Relaxed surfaces of Mg3MoO6 (R-3)

Miller indices refer to the conventional cell with roughly a = 8.6 Å, c = 10.3 Å. A slab's termination, or an adsorbate's site, needn't be the most stable one. Unless it was free, the lattice is the bulk crystal's, which may come from another functional.

A (01-12) slab (30 Mg, 10 Mo and 60 O atoms), relaxed in r2SCAN with the first 38 atoms held:
100
Lattice="6.0052 0 0 0 8.6074 0 0 0 34.6096" pbc="T T F"
O 4.152 4.947 13.154
O 1.144 0.619 13.293
Mg 1.92 7.26 13.896
O 2.785 2.707 14.081
O 5.867 7.094 14.163
Mg 5.683 5.097 14.447
Mg 0.783 2.141 14.668
O 1.863 5.257 14.707
O 4.98 0.894 14.765
O 5.56 3.409 15.66
O 2.672 7.654 15.718
Mg 3.752 2.163 15.757
Mg 4.857 7.814 15.977
O 1.75 1.597 16.343
O 4.673 5.817 16.262
Mg 2.615 5.651 16.529
O 3.391 3.685 17.132
Mo 2.186 0 17.305
O 3.988 0.643 17.339
Mo 5.188 4.304 17.305
O 0.383 7.964 17.27
O 0.981 4.923 17.478
Mg 1.757 2.957 18.081
O 5.704 2.79 18.348
O 2.622 7.011 18.266
Mg 5.52 0.793 18.632
O 1.7 0.954 18.892
O 4.817 5.198 18.95
Mg 0.619 6.444 18.853
O 5.397 7.713 19.845
O 2.508 3.35 19.903
Mg 3.589 6.467 19.942
Mg 4.694 3.51 20.162
O 4.51 1.513 20.447
O 1.587 5.9 20.528
Mg 2.452 1.347 20.714
O 3.228 7.988 21.317
O 0.22 3.661 21.455
O 5.656 3.127 7.364
O 2.976 7.49 7.438
O 2.14 1.5 7.837
Mg 3.992 2.167 7.754
O 4.966 5.745 7.83
Mg 4.924 7.639 7.978
Mg 3.044 5.641 8.47
Mo 5.595 4.264 8.739
O 3.624 3.73 8.824
Mo 2.305 8.575 8.799
O 4.352 0.637 8.866
O 0.618 7.873 8.865
O 1.296 4.932 8.973
Mg 2.055 2.954 9.796
O 2.926 7.044 9.93
O 0.039 2.825 10.003
Mg 5.735 0.862 10.297
O 2.022 0.937 10.431
O 5.161 5.209 10.506
Mg 0.89 6.388 10.543
Mg 3.922 6.452 11.549
O 5.723 7.744 11.46
O 2.824 3.323 11.554
Mg 5.045 3.557 11.722
O 4.822 1.522 12.079
O 1.914 5.885 12.16
Mg 2.766 1.326 12.305
O 3.558 7.982 12.947
Mo 5.342 0.001 13.124
O 0.546 3.666 13.088
Mo 2.357 4.293 13.137
Mo 2.015 4.314 21.472
O 3.825 4.941 21.522
Mo 5.034 8.606 21.485
O 0.814 0.625 21.662
Mg 1.605 7.281 22.304
O 2.458 2.722 22.45
O 5.555 7.086 22.531
Mg 5.332 5.05 22.887
O 4.654 0.864 23.149
Mg 0.449 2.155 23.061
O 1.548 5.284 23.055
Mg 3.481 2.219 24.067
O 5.216 3.398 24.103
O 2.349 7.67 24.178
Mg 4.642 7.746 24.312
O 4.333 5.782 24.607
O 1.445 1.564 24.68
Mg 2.317 5.653 24.813
O 3.076 3.676 25.637
O 3.753 0.734 25.745
O 0.02 7.97 25.744
Mo 2.066 0.033 25.81
O 0.748 4.877 25.785
Mo 4.782 4.344 25.87
Mg 1.328 2.967 26.139
Mg 5.453 0.969 26.632
O 5.411 2.862 26.779
O 2.231 7.107 26.773
Mg 0.379 6.44 26.855
O 1.396 1.118 27.172
O 4.721 5.48 27.246
